Relaxed structures from a DFT study of the etch step *Hf + *OH + HCl(g) → *Hf-Cl + H2O(g) (HCl turning OH into H2O) on aminated monoclinic HfO2(001), with 3.8 bridging NH2 and 3.8 bridging OH per nm²

They can include metastable forms and reference structures, such as a clean host or a free molecule. Learned potentials proposed many of the starting structures, and made any amorphous part.

A slab (ClH25Hf32N8O64), relaxed in r2SCAN+rVV10 with the first 40 atoms held:
130
Lattice="10.179 0 0 0 10.3684 0 0 0 27.5" pbc="T T F"
H 9.373 1.047 6
H 4.284 1.05 6.001
H 4.287 6.232 6
H 9.374 6.232 6.001
H 3.098 2.048 6.49
H 8.188 2.046 6.488
H 3.101 7.231 6.486
H 8.187 7.23 6.488
N 3.767 1.36 6.815
N 8.857 1.359 6.814
N 3.769 6.543 6.813
N 8.856 6.543 6.815
O 4.429 3.962 7.258
O 9.518 3.962 7.258
O 4.428 9.146 7.258
O 9.518 9.146 7.258
H 0.518 0.019 7.366
H 5.608 0.019 7.365
H 0.519 5.203 7.365
H 5.607 5.203 7.37
O 1.145 0.739 7.639
O 6.234 0.739 7.64
O 1.146 5.925 7.638
O 6.234 5.923 7.642
Hf 2.993 4.974 8.156
Hf 8.082 4.974 8.157
Hf 2.992 10.159 8.157
Hf 8.082 10.158 8.157
Hf 5.071 2.413 8.383
Hf 10.161 2.412 8.382
Hf 5.071 7.597 8.383
Hf 10.16 7.596 8.383
O 1.775 3.385 8.637
O 6.864 3.384 8.637
O 1.775 8.568 8.637
O 6.864 8.569 8.637
O 3.574 1.24 9.471
O 8.664 1.239 9.47
O 3.574 6.424 9.47
O 8.663 6.423 9.471
O 4.038 3.897 9.775
O 9.127 3.897 9.775
O 4.038 9.082 9.776
O 9.127 9.081 9.775
O 0.782 1.69 10.328
O 5.874 1.685 10.324
O 0.782 6.875 10.328
O 5.874 6.869 10.324
Hf 2.464 2.776 10.658
Hf 7.554 2.774 10.656
Hf 2.464 7.961 10.657
Hf 7.552 7.96 10.657
Hf 4.696 0.226 11.112
Hf 9.788 0.222 11.111
Hf 4.697 5.408 11.11
Hf 9.788 5.407 11.109
O 1.321 4.301 11.368
O 6.401 4.287 11.38
O 1.32 9.483 11.37
O 6.404 9.48 11.375
O 3.128 1.333 12.047
O 8.218 1.332 12.047
O 3.127 6.517 12.047
O 8.218 6.517 12.043
O 3.626 3.84 12.336
O 8.711 3.839 12.33
O 3.625 9.025 12.334
O 8.712 9.025 12.331
O 0.34 0.867 13.015
O 5.436 0.887 13.013
O 0.339 6.053 13.015
O 5.435 6.064 13.004
Hf 2.055 4.948 13.271
Hf 7.146 4.952 13.268
Hf 2.06 10.136 13.27
Hf 7.143 10.133 13.271
Hf 4.29 2.41 13.732
Hf 9.375 2.4 13.72
Hf 4.284 7.583 13.723
Hf 9.379 7.589 13.719
O 0.893 3.46 14.025
O 0.895 8.654 14.035
O 5.974 8.657 14.041
O 5.963 3.505 14.081
O 2.718 1.279 14.61
O 7.79 1.283 14.614
O 2.706 6.462 14.613
O 7.801 6.465 14.603
O 3.183 3.942 14.905
O 8.276 3.939 14.897
O 3.19 9.124 14.906
O 8.274 9.125 14.897
O 4.969 6.975 15.745
O 4.965 1.823 15.771
O 10.044 1.815 15.751
O 10.047 7.012 15.755
Hf 6.781 2.747 16.002
Hf 1.674 2.753 15.983
Hf 1.677 7.948 15.989
Hf 6.767 7.937 15.984
Hf 3.754 0.212 16.235
Hf 8.841 0.203 16.228
Hf 3.738 5.395 16.238
Hf 8.846 5.395 16.218
O 0.529 4.459 16.662
O 0.525 9.639 16.692
O 5.613 9.625 16.694
O 5.603 4.453 16.82
H 1.146 5.171 16.976
H 6.257 5.198 16.996
H 6.232 10.339 17.001
H 1.147 10.358 16.988
O 2.306 1.217 17.131
O 7.403 1.211 17.137
O 2.311 6.408 17.138
O 7.386 6.384 17.121
N 8.112 3.807 17.54
N 2.951 3.81 17.552
N 2.979 9.006 17.561
N 8.072 8.988 17.551
H 8.804 3.117 17.809
H 3.583 3.094 17.893
H 3.645 8.316 17.891
H 8.744 8.299 17.871
H 2.446 4.136 18.368
H 7.642 4.076 18.397
H 2.461 9.315 18.375
H 7.557 9.288 18.372
H 5.452 4.13 18.526
Cl 5.472 3.93 19.835

A slab (ClH23Hf32N8O63), relaxed in r2SCAN+rVV10 with the first 40 atoms held:
127
Lattice="10.179 0 0 0 10.3684 0 0 0 27.5" pbc="T T F"
H 4.28 1.05 6
H 9.37 1.05 6
H 4.29 6.23 6
H 9.37 6.23 6
H 3.1 2.05 6.49
H 8.19 2.05 6.49
H 3.1 7.23 6.49
H 8.19 7.23 6.49
N 3.77 1.36 6.82
N 8.86 1.36 6.81
N 3.77 6.54 6.81
N 8.86 6.54 6.81
O 4.43 3.96 7.26
O 9.52 3.96 7.26
O 4.43 9.15 7.26
O 9.52 9.15 7.26
H 0.52 0.02 7.37
H 5.61 0.02 7.37
H 0.52 5.2 7.37
H 5.61 5.2 7.37
O 1.15 0.74 7.64
O 6.23 0.74 7.64
O 1.15 5.92 7.64
O 6.23 5.92 7.64
Hf 2.99 4.97 8.16
Hf 8.08 4.97 8.16
Hf 2.99 10.16 8.16
Hf 8.08 10.16 8.16
Hf 5.07 2.41 8.38
Hf 10.16 2.41 8.38
Hf 5.07 7.6 8.38
Hf 10.16 7.6 8.38
O 1.78 3.38 8.64
O 6.86 3.38 8.64
O 1.77 8.57 8.64
O 6.86 8.57 8.64
O 3.57 1.24 9.47
O 8.66 1.24 9.47
O 3.57 6.42 9.47
O 8.66 6.42 9.47
O 4.037 3.892 9.783
O 9.123 3.895 9.773
O 4.037 9.08 9.777
O 9.122 9.079 9.776
O 0.777 1.694 10.331
O 5.88 1.669 10.312
O 0.776 6.881 10.331
O 5.877 6.854 10.316
Hf 2.461 2.776 10.664
Hf 7.55 2.77 10.655
Hf 2.464 7.958 10.66
Hf 7.547 7.954 10.657
Hf 4.694 0.229 11.109
Hf 9.787 0.219 11.111
Hf 4.69 5.408 11.115
Hf 9.788 5.406 11.107
O 1.329 4.312 11.362
O 6.377 4.258 11.405
O 1.326 9.487 11.363
O 6.389 9.462 11.389
O 3.129 1.331 12.045
O 8.218 1.332 12.046
O 8.216 6.516 12.042
O 3.12 6.514 12.058
O 8.706 3.84 12.317
O 3.628 9.019 12.34
O 8.702 9.028 12.333
O 3.625 3.844 12.356
O 0.339 0.857 13.011
O 5.455 0.922 12.995
O 0.334 6.046 13.018
O 5.441 6.085 12.993
Hf 2.052 4.947 13.279
Hf 7.138 4.948 13.273
Hf 2.07 10.146 13.261
Hf 7.127 10.117 13.273
Hf 9.379 2.401 13.697
Hf 4.283 7.574 13.739
Hf 9.375 7.586 13.716
Hf 4.304 2.419 13.755
O 0.916 3.422 13.977
O 0.884 8.675 14.021
O 5.946 8.675 14.073
O 5.928 3.572 14.168
O 2.731 1.288 14.61
O 7.797 1.27 14.607
O 2.683 6.474 14.632
O 7.775 6.462 14.6
O 8.279 3.925 14.864
O 3.183 9.132 14.907
O 8.26 9.107 14.906
O 3.177 3.954 14.95
O 5.022 1.765 15.733
O 10.034 1.817 15.742
O 10.044 7.041 15.713
O 4.964 6.923 15.771
Hf 1.66 2.747 15.963
Hf 6.864 2.678 15.985
Hf 6.765 7.921 16.03
Hf 1.649 7.997 15.972
Hf 3.77 0.213 16.235
Hf 8.864 0.17 16.222
Hf 8.829 5.424 16.19
Hf 3.624 5.441 16.298
O 0.529 4.512 16.502
O 5.602 9.595 16.747
O 0.549 9.674 16.7
H 1.104 5.224 16.877
H 1.178 0.029 16.988
H 6.233 10.305 17.033
O 2.324 1.223 17.127
O 7.428 1.169 17.145
O 2.227 6.467 17.165
O 7.545 6.498 17.167
N 8.248 3.753 17.486
Cl 5.545 4.346 17.47
N 2.722 3.84 17.607
N 2.982 9.018 17.562
N 8.101 9.031 17.589
H 9.009 3.111 17.673
H 3.646 8.326 17.889
H 8.705 8.291 17.92
H 3.353 3.194 18.062
H 2.112 4.201 18.331
H 7.807 3.957 18.373
H 2.458 9.32 18.376
H 7.592 9.377 18.393

A slab (ClH23Hf32N8O63), relaxed in r2SCAN+rVV10 with the first 40 atoms held:
127
Lattice="10.179 0 0 0 10.3684 0 0 0 27.5" pbc="T T F"
H 9.373 1.047 6
H 4.284 1.05 6.001
H 4.287 6.232 6
H 9.374 6.232 6.001
H 3.098 2.048 6.49
H 8.188 2.046 6.488
H 3.101 7.231 6.486
H 8.187 7.23 6.488
N 3.767 1.36 6.815
N 8.857 1.359 6.814
N 3.769 6.543 6.813
N 8.856 6.543 6.815
O 4.429 3.962 7.258
O 9.518 3.962 7.258
O 4.428 9.146 7.258
O 9.518 9.146 7.258
H 0.518 0.019 7.366
H 5.608 0.019 7.365
H 0.519 5.203 7.365
H 5.607 5.203 7.37
O 1.145 0.739 7.639
O 6.234 0.739 7.64
O 1.146 5.925 7.638
O 6.234 5.923 7.642
Hf 2.993 4.974 8.156
Hf 8.082 4.974 8.157
Hf 2.992 10.159 8.157
Hf 8.082 10.158 8.157
Hf 5.071 2.413 8.383
Hf 10.161 2.412 8.382
Hf 5.071 7.597 8.383
Hf 10.16 7.596 8.383
O 1.775 3.385 8.637
O 6.864 3.384 8.637
O 1.775 8.568 8.637
O 6.864 8.569 8.637
O 3.574 1.24 9.471
O 8.664 1.239 9.47
O 3.574 6.424 9.47
O 8.663 6.423 9.471
O 4.035 3.894 9.776
O 9.129 3.901 9.778
O 4.039 9.08 9.772
O 9.122 9.078 9.784
O 0.795 1.669 10.308
O 5.881 1.683 10.318
O 0.792 6.856 10.314
O 5.874 6.869 10.317
Hf 2.461 2.772 10.655
Hf 7.557 2.777 10.66
Hf 2.467 7.952 10.654
Hf 7.542 7.966 10.662
Hf 4.71 0.221 11.11
Hf 9.785 0.228 11.11
Hf 4.698 5.406 11.107
Hf 9.778 5.422 11.118
O 1.294 4.284 11.383
O 6.406 4.289 11.372
O 1.287 9.435 11.4
O 6.409 9.474 11.396
O 3.127 1.326 12.045
O 3.135 6.517 12.039
O 8.217 1.333 12.058
O 8.214 6.531 12.053
O 3.607 3.841 12.334
O 8.715 3.846 12.336
O 3.623 9.027 12.32
O 8.707 9.044 12.368
O 0.37 0.908 12.963
O 5.444 0.888 12.994
O 0.357 6.128 13.024
O 5.46 6.076 12.978
Hf 2.034 4.925 13.261
Hf 7.153 4.951 13.265
Hf 2.048 10.123 13.263
Hf 7.161 10.165 13.316
Hf 4.263 2.375 13.72
Hf 9.386 2.38 13.737
Hf 4.324 7.587 13.703
Hf 9.334 7.626 13.753
O 5.929 3.514 14.038
O 0.857 3.509 14.069
O 5.986 8.686 14.065
O 0.805 8.77 14.169
O 2.672 1.236 14.608
O 7.777 1.333 14.645
O 2.738 6.419 14.583
O 7.8 6.483 14.617
O 3.167 3.896 14.93
O 8.253 3.954 14.893
O 3.195 9.061 14.865
O 8.27 9.184 14.992
O 4.952 1.749 15.658
O 10.089 1.722 15.681
O 4.982 6.954 15.697
O 10.041 7.016 15.805
Hf 6.698 2.776 15.946
Hf 1.725 7.771 15.86
Hf 1.665 2.765 16.045
Hf 6.746 7.949 16.009
Hf 3.685 0.188 16.211
Hf 3.797 5.344 16.232
Hf 8.814 5.375 16.242
Hf 8.722 0.343 16.443
O 5.624 4.441 16.732
O 0.5 4.458 16.721
O 5.455 9.538 16.811
H 6.255 5.166 17.019
O 7.162 1.2 17.133
H 1.121 5.137 17.068
O 2.413 6.423 17.14
O 7.368 6.372 17.134
H 6.063 10.26 17.117
O 2.534 1.402 17.159
N 2.291 9.165 17.413
N 8.072 3.76 17.527
N 2.974 3.905 17.629
N 8.033 8.946 17.564
H 8.738 8.256 17.806
H 8.763 3.087 17.853
H 1.676 9.833 17.877
H 3.539 3.147 17.99
H 2.653 8.548 18.134
H 7.542 4.02 18.352
H 2.468 4.288 18.419
Cl 9.989 0.761 18.538
H 7.638 9.23 18.455
